Relaxed structures: Sc4TiO8

Biaxial strain was applied to Sc4TiO8 in the (010) plane. Positive strain is tensile. Indices refer to the conventional cell of the ordered crystal (C2/m). The atoms and the rest of the lattice relaxed, so that the only stress is the imposed one.

Sc4TiO8 (C2/m), relaxed in r2SCAN-L (VASP):
{"group": "C2/m", "cell": {"a": 11.95, "b": 3.112, "c": 10.16, "beta": 122.94}, "sites": [["O", "4i", 0.0946, 0.5, 0.9796], ["O", "4i", 0.11, 0, 0.2325], ["O", "4i", 0.1207, 0, 0.721], ["O", "4i", 0.1451, 0.5, 0.4789], ["Sc", "4i", 0.03, 0.5, 0.7454], ["Sc", "4i", 0.2353, 0, 0.6317], ["Ti", "2a", 0, 0, 0]]}

Sc4TiO8 (C2/m), relaxed in HSE06 (our DFT code):
{"group": "C2/m", "cell": {"a": 11.983, "b": 3.104, "c": 10.091, "beta": 122.67}, "sites": [["O", "4i", 0.0914, 0.5, 0.9764], ["O", "4i", 0.1113, 0, 0.2317], ["O", "4i", 0.1181, 0, 0.7185], ["O", "4i", 0.1467, 0.5, 0.4798], ["Sc", "4i", 0.0282, 0.5, 0.7426], ["Sc", "4i", 0.2354, 0, 0.6324], ["Ti", "2a", 0, 0, 0]]}

Sc4TiO8 (C2/m), relaxed in rev-vdW-DF2 (CP2K):
{"group": "C2/m", "cell": {"a": 11.945, "b": 3.116, "c": 10.167, "beta": 123.17}, "sites": [["O", "4i", 0.0959, 0.5, 0.9811], ["O", "4i", 0.1096, 0, 0.2333], ["O", "4i", 0.1218, 0, 0.7227], ["O", "4i", 0.1445, 0.5, 0.4791], ["Sc", "4i", 0.0314, 0.5, 0.7466], ["Sc", "4i", 0.2348, 0, 0.6313], ["Ti", "2a", 0, 0, 0]]}

Sc4TiO8 (C2/m), -1.5% biaxial strain in the (010) plane, relaxed in r2SCAN (our DFT code):
{"group": "C2/m", "cell": {"a": 11.785, "b": 3.132, "c": 9.975, "beta": 122.87}, "sites": [["O", "4i", 0.0968, 0.5, 0.9825], ["O", "4i", 0.1085, 0, 0.2332], ["O", "4i", 0.1223, 0, 0.7234], ["O", "4i", 0.1446, 0.5, 0.4804], ["Sc", "4i", 0.0323, 0.5, 0.7463], ["Sc", "4i", 0.2364, 0, 0.6326], ["Ti", "2a", 0, 0, 0]]}

Sc4TiO8 (C2/m), -1.5% biaxial strain in the (010) plane, relaxed in PBEsol (our DFT code):
{"group": "C2/m", "cell": {"a": 11.739, "b": 3.116, "c": 9.931, "beta": 122.8}, "sites": [["O", "4i", 0.0972, 0.5, 0.9829], ["O", "4i", 0.1085, 0, 0.2338], ["O", "4i", 0.1225, 0, 0.724], ["O", "4i", 0.1446, 0.5, 0.4806], ["Sc", "4i", 0.0319, 0.5, 0.7463], ["Sc", "4i", 0.2365, 0, 0.6326], ["Ti", "2a", 0, 0, 0]]}

Sc4TiO8 (C2/m), -1.5% biaxial strain in the (010) plane, relaxed in HSE06 (our DFT code):
{"group": "C2/m", "cell": {"a": 11.803, "b": 3.127, "c": 9.942, "beta": 122.67}, "sites": [["O", "4i", 0.0947, 0.5, 0.9804], ["O", "4i", 0.1093, 0, 0.2325], ["O", "4i", 0.1208, 0, 0.7218], ["O", "4i", 0.1455, 0.5, 0.4806], ["Sc", "4i", 0.0312, 0.5, 0.7446], ["Sc", "4i", 0.2365, 0, 0.6328], ["Ti", "2a", 0, 0, 0]]}

Sc4TiO8 (C2/m), -0.75% biaxial strain in the (010) plane, relaxed in r2SCAN (our DFT code):
{"group": "C2/m", "cell": {"a": 11.875, "b": 3.12, "c": 10.05, "beta": 122.87}, "sites": [["O", "4i", 0.0952, 0.5, 0.9806], ["O", "4i", 0.1094, 0, 0.2327], ["O", "4i", 0.1209, 0, 0.7217], ["O", "4i", 0.1452, 0.5, 0.4799], ["Sc", "4i", 0.0308, 0.5, 0.7453], ["Sc", "4i", 0.2358, 0, 0.6324], ["Ti", "2a", 0, 0, 0]]}

Sc4TiO8 (C2/m), -0.75% biaxial strain in the (010) plane, relaxed in PBEsol (our DFT code):
{"group": "C2/m", "cell": {"a": 11.828, "b": 3.104, "c": 10.007, "beta": 122.8}, "sites": [["O", "4i", 0.0956, 0.5, 0.9808], ["O", "4i", 0.1094, 0, 0.2333], ["O", "4i", 0.121, 0, 0.7221], ["O", "4i", 0.1453, 0.5, 0.48], ["Sc", "4i", 0.0304, 0.5, 0.7454], ["Sc", "4i", 0.2359, 0, 0.6324], ["Ti", "2a", 0, 0, 0]]}

Sc4TiO8 (C2/m), -0.75% biaxial strain in the (010) plane, relaxed in HSE06 (our DFT code):
{"group": "C2/m", "cell": {"a": 11.893, "b": 3.115, "c": 10.018, "beta": 122.67}, "sites": [["O", "4i", 0.0931, 0.5, 0.9784], ["O", "4i", 0.1103, 0, 0.2321], ["O", "4i", 0.1195, 0, 0.7201], ["O", "4i", 0.1461, 0.5, 0.4801], ["Sc", "4i", 0.0297, 0.5, 0.7437], ["Sc", "4i", 0.2359, 0, 0.6326], ["Ti", "2a", 0, 0, 0]]}

Sc4TiO8 (C2/m), +0.75% biaxial strain in the (010) plane, relaxed in r2SCAN (our DFT code):
{"group": "C2/m", "cell": {"a": 12.055, "b": 3.097, "c": 10.202, "beta": 122.87}, "sites": [["O", "4i", 0.0918, 0.5, 0.9766], ["O", "4i", 0.1114, 0, 0.2321], ["O", "4i", 0.118, 0, 0.7184], ["O", "4i", 0.1464, 0.5, 0.4792], ["Sc", "4i", 0.0278, 0.5, 0.7432], ["Sc", "4i", 0.2347, 0, 0.632], ["Ti", "2a", 0, 0, 0]]}

Sc4TiO8 (C2/m), +0.75% biaxial strain in the (010) plane, relaxed in PBEsol (our DFT code):
{"group": "C2/m", "cell": {"a": 12.007, "b": 3.081, "c": 10.158, "beta": 122.8}, "sites": [["O", "4i", 0.0922, 0.5, 0.9767], ["O", "4i", 0.1115, 0, 0.2326], ["O", "4i", 0.118, 0, 0.7185], ["O", "4i", 0.1465, 0.5, 0.4792], ["Sc", "4i", 0.0273, 0.5, 0.7432], ["Sc", "4i", 0.2347, 0, 0.6319], ["Ti", "2a", 0, 0, 0]]}

Sc4TiO8 (C2/m), +0.75% biaxial strain in the (010) plane, relaxed in HSE06 (our DFT code):
{"group": "C2/m", "cell": {"a": 12.073, "b": 3.094, "c": 10.169, "beta": 122.67}, "sites": [["O", "4i", 0.0896, 0.5, 0.9744], ["O", "4i", 0.1123, 0, 0.2315], ["O", "4i", 0.1166, 0, 0.7168], ["O", "4i", 0.1472, 0.5, 0.4794], ["Sc", "4i", 0.0268, 0.5, 0.7416], ["Sc", "4i", 0.2348, 0, 0.6321], ["Ti", "2a", 0, 0, 0]]}

Sc4TiO8 (C2/m), +1.5% biaxial strain in the (010) plane, relaxed in r2SCAN (our DFT code):
{"group": "C2/m", "cell": {"a": 12.144, "b": 3.087, "c": 10.278, "beta": 122.87}, "sites": [["O", "4i", 0.0901, 0.5, 0.9745], ["O", "4i", 0.1125, 0, 0.2319], ["O", "4i", 0.1166, 0, 0.7168], ["O", "4i", 0.1469, 0.5, 0.4789], ["Sc", "4i", 0.0263, 0.5, 0.7421], ["Sc", "4i", 0.2341, 0, 0.6318], ["Ti", "2a", 0, 0, 0]]}

Sc4TiO8 (C2/m), +1.5% biaxial strain in the (010) plane, relaxed in PBEsol (our DFT code):
{"group": "C2/m", "cell": {"a": 12.097, "b": 3.071, "c": 10.234, "beta": 122.8}, "sites": [["O", "4i", 0.0904, 0.5, 0.9746], ["O", "4i", 0.1126, 0, 0.2324], ["O", "4i", 0.1164, 0, 0.7168], ["O", "4i", 0.1471, 0.5, 0.4789], ["Sc", "4i", 0.0257, 0.5, 0.7421], ["Sc", "4i", 0.2341, 0, 0.6317], ["Ti", "2a", 0, 0, 0]]}

Sc4TiO8 (C2/m), +1.5% biaxial strain in the (010) plane, relaxed in r2SCAN-L (VASP):
{"group": "C2/m", "cell": {"a": 12.132, "b": 3.09, "c": 10.309, "beta": 122.95}, "sites": [["O", "4i", 0.0912, 0.5, 0.9758], ["O", "4i", 0.1119, 0, 0.2322], ["O", "4i", 0.1179, 0, 0.7181], ["O", "4i", 0.1462, 0.5, 0.4784], ["Sc", "4i", 0.027, 0.5, 0.7434], ["Sc", "4i", 0.2341, 0, 0.6315], ["Ti", "2a", 0, 0, 0]]}

Sc4TiO8 (C2/m), +1.5% biaxial strain in the (010) plane, relaxed in HSE06 (our DFT code):
{"group": "C2/m", "cell": {"a": 12.162, "b": 3.084, "c": 10.245, "beta": 122.67}, "sites": [["O", "4i", 0.0879, 0.5, 0.9723], ["O", "4i", 0.1135, 0, 0.2313], ["O", "4i", 0.1152, 0, 0.7153], ["O", "4i", 0.1477, 0.5, 0.4792], ["Sc", "4i", 0.0253, 0.5, 0.7405], ["Sc", "4i", 0.2342, 0, 0.6319], ["Ti", "2a", 0, 0, 0]]}

Sc4TiO8 (C2/m), +1.5% biaxial strain in the (010) plane, relaxed in rev-vdW-DF2 (CP2K):
{"group": "C2/m", "cell": {"a": 12.127, "b": 3.095, "c": 10.317, "beta": 123.17}, "sites": [["O", "4i", 0.0924, 0.5, 0.9767], ["O", "4i", 0.112, 0, 0.2326], ["O", "4i", 0.1181, 0, 0.7187], ["O", "4i", 0.1459, 0.5, 0.4784], ["Sc", "4i", 0.0281, 0.5, 0.7442], ["Sc", "4i", 0.2336, 0, 0.631], ["Ti", "2a", 0, 0, 0]]}

Sc4TiO8 (C2/m), +1.5% biaxial strain in the (010) plane, other dimensions held, relaxed in r2SCAN (our DFT code):
{"group": "C2/m", "cell": {"a": 12.144, "b": 3.108, "c": 10.278, "beta": 122.87}, "sites": [["O", "4i", 0.0895, 0.5, 0.9739], ["O", "4i", 0.1129, 0, 0.2318], ["O", "4i", 0.1159, 0, 0.7162], ["O", "4i", 0.1471, 0.5, 0.479], ["Sc", "4i", 0.0265, 0.5, 0.742], ["Sc", "4i", 0.2339, 0, 0.6314], ["Ti", "2a", 0, 0, 0]]}

Sc4TiO8 (C2/m), +1.5% biaxial strain in the (010) plane, other dimensions held, relaxed in PBEsol (our DFT code):
{"group": "C2/m", "cell": {"a": 12.097, "b": 3.092, "c": 10.234, "beta": 122.8}, "sites": [["O", "4i", 0.0898, 0.5, 0.974], ["O", "4i", 0.113, 0, 0.2323], ["O", "4i", 0.1158, 0, 0.7162], ["O", "4i", 0.1474, 0.5, 0.479], ["Sc", "4i", 0.0259, 0.5, 0.7419], ["Sc", "4i", 0.2339, 0, 0.6314], ["Ti", "2a", 0, 0, 0]]}

Sc4TiO8 (C2/m), +1.5% biaxial strain in the (010) plane, other dimensions held, relaxed in HSE06 (our DFT code):
{"group": "C2/m", "cell": {"a": 12.162, "b": 3.104, "c": 10.245, "beta": 122.67}, "sites": [["O", "4i", 0.0873, 0.5, 0.9717], ["O", "4i", 0.1139, 0, 0.2311], ["O", "4i", 0.1146, 0, 0.7148], ["O", "4i", 0.1479, 0.5, 0.4792], ["Sc", "4i", 0.0255, 0.5, 0.7404], ["Sc", "4i", 0.234, 0, 0.6316], ["Ti", "2a", 0, 0, 0]]}
